Relaxed surfaces of ScYO2 (R-3m)

Miller indices refer to the conventional cell with roughly a = 3.4 Å, c = 18.6 Å. A slab's termination, or an adsorbate's site, needn't be the most stable one. Unless it was free, the lattice is the bulk crystal's, which may come from another functional.

A (01-12) slab (12 O, 6 Sc and 6 Y atoms), relaxed in r2SCAN:
24
Lattice="3.354 0 0 0 6.6726 0 0 0 30.4771" pbc="T T F"
O 0 0.376 7.89
Y 0 2.56 8.056
Sc 1.677 5.961 8.482
O 0 4.571 8.949
O 1.677 6.205 10.502
Y 1.677 1.702 10.975
Sc 0 4.922 11.088
O 1.677 3.747 11.734
O 0 5.369 13.212
Y 0 0.815 13.824
Sc 1.677 4.158 13.867
O 0 2.916 14.487
O 1.677 4.528 15.99
Sc 0 3.286 16.61
Y 1.677 6.63 16.653
O 1.677 2.075 17.265
O 0 3.697 18.743
Sc 1.677 2.522 19.389
Y 0 5.742 19.502
O 0 1.239 19.975
O 1.677 2.873 21.528
Sc 0 1.483 21.995
Y 1.677 4.884 22.421
O 1.677 0.395 22.587

A (10-14) slab (12 O, 6 Sc and 6 Y atoms), relaxed in r2SCAN:
24
Lattice="3.354 0 0 0 7.4681 0 0 0 30.0028" pbc="T T F"
Y 0 0.24 8.458
Sc 0 4.279 9.222
O 0 2.214 9.386
O 0 6.287 10.022
O 1.677 4.204 10.331
Y 1.677 2.007 10.999
Sc 1.677 6.022 11.38
O 1.677 0.379 12.408
O 0 5.65 12.686
Y 0 3.7 13.727
Sc 0 0.036 13.78
O 0 1.846 14.922
O 1.677 7.129 15.081
Sc 1.677 1.47 16.223
Y 1.677 5.275 16.276
O 1.677 3.324 17.317
O 0 1.127 17.595
Sc 0 2.953 18.623
Y 0 6.967 19.004
O 0 4.771 19.672
O 1.677 2.688 19.981
O 1.677 6.76 20.617
Sc 1.677 4.696 20.781
Y 1.677 1.266 21.545

A (01-18) slab (14 O, 7 Sc and 7 Y atoms), relaxed in r2SCAN:
28
Lattice="3.354 0 0 0 10.0385 0 0 0 26.6812" pbc="T T F"
Y 1.677 5.21 7.561
O 0 6.993 7.809
O 0 9.9 7.93
Sc 1.677 8.755 8.032
Y 0 1.744 9.189
O 1.677 5.35 9.629
O 1.677 8.036 9.887
Sc 0 6.708 9.985
O 0 2.913 11.19
Y 1.677 9.588 11.443
Sc 1.677 4.258 11.46
O 0 5.628 11.771
O 1.677 0.808 13.251
Sc 0 2.147 13.341
Y 0 7.166 13.341
O 1.677 3.485 13.43
O 0 8.704 14.91
Sc 1.677 0.035 15.221
Y 1.677 4.744 15.238
O 0 1.381 15.492
Sc 0 7.623 16.696
O 1.677 6.296 16.795
O 1.677 8.982 17.052
Y 0 2.549 17.492
Sc 1.677 5.577 18.649
O 0 4.431 18.752
O 0 7.338 18.872
Y 1.677 9.122 19.121
